Relaxed point defects in Zr2CN (R-3m)

Each is one defect in a periodic cell, named by the atoms that it adds and removes. Nearby atoms may have rearranged, and its site needn't be the most stable one. Unless it was free, the lattice is the bulk crystal's, which may come from another functional.

Cu in place of one Zr atom (C16CuN16Zr31), relaxed in r2SCAN:
64
Lattice="6.576 -3.7966 -5.3725 0 7.5933 -5.3725 6.576 3.7966 5.3725" pbc="T T T"
Zr 6.576 1.933 -9.384
Zr 4.962 4.728 -9.384
Zr 8.19 4.728 -9.384
N 6.576 0.013 -8.066
N 3.299 5.688 -8.066
N 9.852 5.688 -8.066
Zr 6.576 -1.891 -6.701
Zr 4.954 0.997 -6.723
Zr 8.198 0.997 -6.723
Zr 3.34 3.792 -6.723
Zr 9.812 3.792 -6.723
Zr 1.65 6.64 -6.701
Zr 4.962 6.601 -6.723
Zr 8.19 6.601 -6.723
Zr 11.502 6.64 -6.701
Cu 6.576 3.797 -6.05
C 3.296 1.903 -5.381
C 6.576 1.863 -5.354
C 9.856 1.903 -5.381
C 4.901 4.764 -5.354
C 8.251 4.764 -5.354
C 6.576 7.584 -5.381
Zr 6.576 0.017 -4.063
Zr 4.931 2.847 -4.057
Zr 8.221 2.847 -4.057
Zr 3.302 5.687 -4.063
Zr 6.576 5.696 -4.057
Zr 9.85 5.687 -4.063
N 6.576 -1.798 -2.783
N 1.731 6.594 -2.783
N 11.421 6.594 -2.783
N 4.925 0.954 -2.69
N 8.227 0.954 -2.69
N 3.288 3.788 -2.69
N 6.576 3.797 -2.685
N 9.864 3.788 -2.69
N 4.939 6.648 -2.69
N 8.213 6.648 -2.69
Zr 3.28 1.894 -1.331
Zr 6.576 1.891 -1.338
Zr 9.872 1.894 -1.331
Zr 4.926 4.749 -1.338
Zr 8.226 4.749 -1.338
Zr 6.576 7.602 -1.331
C 3.294 0.001 -0.016
C 9.858 0.001 -0.016
C 4.931 2.847 -0.006
C 8.221 2.847 -0.006
C 1.648 2.852 -0.016
C 11.504 2.852 -0.016
C 6.576 5.696 -0.006
C 4.93 8.537 -0.016
C 8.222 8.537 -0.016
Zr 4.924 0.941 1.321
Zr 8.228 0.941 1.321
Zr 3.277 3.794 1.321
Zr 6.576 3.797 1.328
Zr 9.875 3.794 1.321
Zr 4.929 6.655 1.321
Zr 8.223 6.655 1.321
N 6.576 1.899 2.68
N 4.933 4.745 2.68
N 8.219 4.745 2.68
C 6.576 3.797 5.37

Cu in place of one C atom (C15CuN16Zr32), relaxed in r2SCAN:
64
Lattice="6.576 -3.7966 -5.3725 0 7.5933 -5.3725 6.576 3.7966 5.3725" pbc="T T T"
Zr 4.911 0.96 -6.687
Zr 8.241 0.96 -6.687
Zr 3.287 3.773 -6.687
Zr 6.576 3.797 -6.714
Zr 9.865 3.773 -6.687
Zr 4.952 6.657 -6.687
Zr 8.2 6.657 -6.687
C 4.926 -0.938 -5.373
C 3.288 1.898 -5.373
C 6.576 1.904 -5.364
C 1.65 4.735 -5.373
C 4.937 4.743 -5.364
C 8.215 4.743 -5.364
Zr 6.576 -0.014 -4.051
Zr 3.276 5.702 -4.051
Zr 9.876 5.702 -4.051
Zr 4.939 2.851 -4.038
Zr 8.213 2.851 -4.038
Zr 6.576 5.687 -4.038
Zr 4.833 -2.791 -3.948
Zr 0 5.581 -3.948
N 3.288 -1.898 -2.686
N 6.576 -1.88 -2.664
N 1.66 0.958 -2.709
N 4.938 0.96 -2.686
N 8.213 0.96 -2.686
N 11.492 0.958 -2.709
N 0 3.797 -2.686
N 3.301 3.797 -2.686
N 6.576 3.797 -2.686
N 9.851 3.797 -2.686
N 1.66 6.635 -2.664
N 4.938 6.633 -2.686
N 8.213 6.633 -2.686
N 11.492 6.635 -2.664
N 6.576 9.473 -2.709
Zr 1.743 -1.006 -1.425
Zr 0 2.012 -1.425
Zr 3.276 1.891 -1.321
Zr 6.576 1.906 -1.334
Zr 9.876 1.891 -1.321
Zr 4.939 4.742 -1.334
Zr 8.213 4.742 -1.334
Zr 6.576 7.608 -1.321
Cu 0 0 0
C 3.301 0 0
C 6.576 0 0
C 9.851 0 0
C 1.65 2.858 0
C 4.937 2.85 -0.009
C 8.215 2.85 -0.009
C 3.288 5.695 0
C 6.576 5.689 -0.009
C 4.926 8.532 0
Zr 4.952 0.937 1.315
Zr 8.2 0.937 1.315
Zr 3.287 3.82 1.315
Zr 6.576 3.797 1.341
Zr 9.865 3.82 1.315
Zr 4.911 6.633 1.315
Zr 8.241 6.633 1.315
Zr 1.743 1.006 1.425
N 3.288 1.898 2.686
Zr 4.833 2.791 3.948

Cu in place of one N atom (C16CuN15Zr32), relaxed in r2SCAN:
64
Lattice="6.576 -3.7966 -5.3725 0 7.5933 -5.3725 6.576 3.7966 5.3725" pbc="T T T"
N 4.942 2.853 -8.069
N 8.21 2.853 -8.069
N 6.576 5.684 -8.069
Zr 6.576 -1.905 -6.698
Zr 4.953 0.938 -6.718
Zr 8.199 0.938 -6.718
Zr 3.289 3.82 -6.718
Zr 6.576 3.797 -6.677
Zr 9.863 3.82 -6.718
Zr 1.638 6.647 -6.698
Zr 4.912 6.631 -6.718
Zr 8.24 6.631 -6.718
Zr 11.514 6.647 -6.698
C 4.938 -0.96 -5.373
C 3.288 1.898 -5.373
C 6.576 1.886 -5.388
C 1.638 4.757 -5.373
C 4.921 4.752 -5.388
C 8.231 4.752 -5.388
Zr 4.83 2.789 -4.104
Zr 8.322 2.789 -4.104
Zr 6.576 5.813 -4.104
Zr 6.576 0.016 -4.041
Zr 3.301 5.687 -4.041
Zr 9.85 5.687 -4.041
N 3.288 -1.898 -2.686
N 4.915 0.92 -2.686
N 8.237 0.92 -2.686
N 0 3.797 -2.686
N 3.254 3.797 -2.686
Cu 6.576 3.797 -2.686
N 9.898 3.797 -2.686
N 4.915 6.674 -2.686
N 8.237 6.674 -2.686
Zr 6.576 1.781 -1.268
Zr 3.301 1.906 -1.331
Zr 9.85 1.906 -1.331
Zr 4.83 4.805 -1.268
Zr 8.322 4.805 -1.268
Zr 6.576 7.578 -1.331
C 0 0 0
C 3.275 0 0
C 6.576 0 0
C 9.876 0 0
C 1.638 2.837 0
C 4.921 2.841 0.015
C 8.231 2.841 0.015
C 3.288 5.695 0
C 6.576 5.707 0.015
C 4.938 8.553 0
Zr 1.638 0.946 1.325
Zr 11.514 0.946 1.325
Zr 4.912 0.962 1.346
Zr 8.24 0.962 1.346
Zr 3.289 3.773 1.346
Zr 6.576 3.797 1.305
Zr 9.863 3.773 1.346
Zr 4.953 6.655 1.346
Zr 8.199 6.655 1.346
Zr 6.576 9.498 1.325
N 3.288 1.898 2.686
N 6.576 1.91 2.696
N 4.942 4.74 2.696
N 8.21 4.74 2.696
